Relaxed crystal structures

Y2PPo (R-3m), relaxed in r2SCAN+rVV10:
{"group": "R-3m", "cell": {"a": 4.141, "c": 21.533}, "sites": [["Y", "6c", 0, 0, 0.2654], ["P", "3a", 0, 0, 0], ["Po", "3b", 0, 0, 0.5]]}

Y2BiPo (R-3m), relaxed in r2SCAN+rVV10:
{"group": "R-3m", "cell": {"a": 4.454, "c": 21.886}, "sites": [["Y", "6c", 0, 0, 0.255], ["Bi", "3a", 0, 0, 0], ["Po", "3b", 0, 0, 0.5]]}

Y2NPo (R-3m), relaxed in r2SCAN+rVV10:
{"group": "R-3m", "cell": {"a": 3.775, "c": 21.058}, "sites": [["Y", "6c", 0, 0, 0.2743], ["N", "3a", 0, 0, 0], ["Po", "3b", 0, 0, 0.5]]}

Th2CPo (R-3m), relaxed in r2SCAN+rVV10:
{"group": "R-3m", "cell": {"a": 3.955, "c": 22.636}, "sites": [["Th", "6c", 0, 0, 0.2737], ["C", "3a", 0, 0, 0], ["Po", "3b", 0, 0, 0.5]]}

Th2PPo (R-3m), relaxed in PBEsol:
{"group": "R-3m", "cell": {"a": 4.15, "c": 22.769}, "sites": [["Th", "6c", 0, 0, 0.2667], ["P", "3a", 0, 0, 0], ["Po", "3b", 0, 0, 0.5]]}

Th2PPo (R-3m), relaxed in r2SCAN+rVV10:
{"group": "R-3m", "cell": {"a": 4.234, "c": 22.557}, "sites": [["Th", "6c", 0, 0, 0.2677], ["P", "3a", 0, 0, 0], ["Po", "3b", 0, 0, 0.5]]}

Y2PoS (R-3m), relaxed in PBEsol:
{"group": "R-3m", "cell": {"a": 4.061, "c": 21.052}, "sites": [["Y", "6c", 0, 0, 0.2686], ["S", "3a", 0, 0, 0], ["Po", "3b", 0, 0, 0.5]]}

Zr2PPo (R-3m), relaxed in PBEsol:
{"group": "R-3m", "cell": {"a": 3.874, "c": 20.358}, "sites": [["Zr", "6c", 0, 0, 0.2729], ["P", "3a", 0, 0, 0], ["Po", "3b", 0, 0, 0.5]]}

CaYPo2 (R-3m), relaxed in PBEsol:
{"group": "R-3m", "cell": {"a": 4.437, "c": 22.294}, "sites": [["Po", "6c", 0, 0, 0.251], ["Y", "3a", 0, 0, 0], ["Ca", "3b", 0, 0, 0.5]]}

Y2PoS (R-3m), relaxed in r2SCAN+rVV10:
{"group": "R-3m", "cell": {"a": 4.105, "c": 21.16}, "sites": [["Y", "6c", 0, 0, 0.2685], ["S", "3a", 0, 0, 0], ["Po", "3b", 0, 0, 0.5]]}
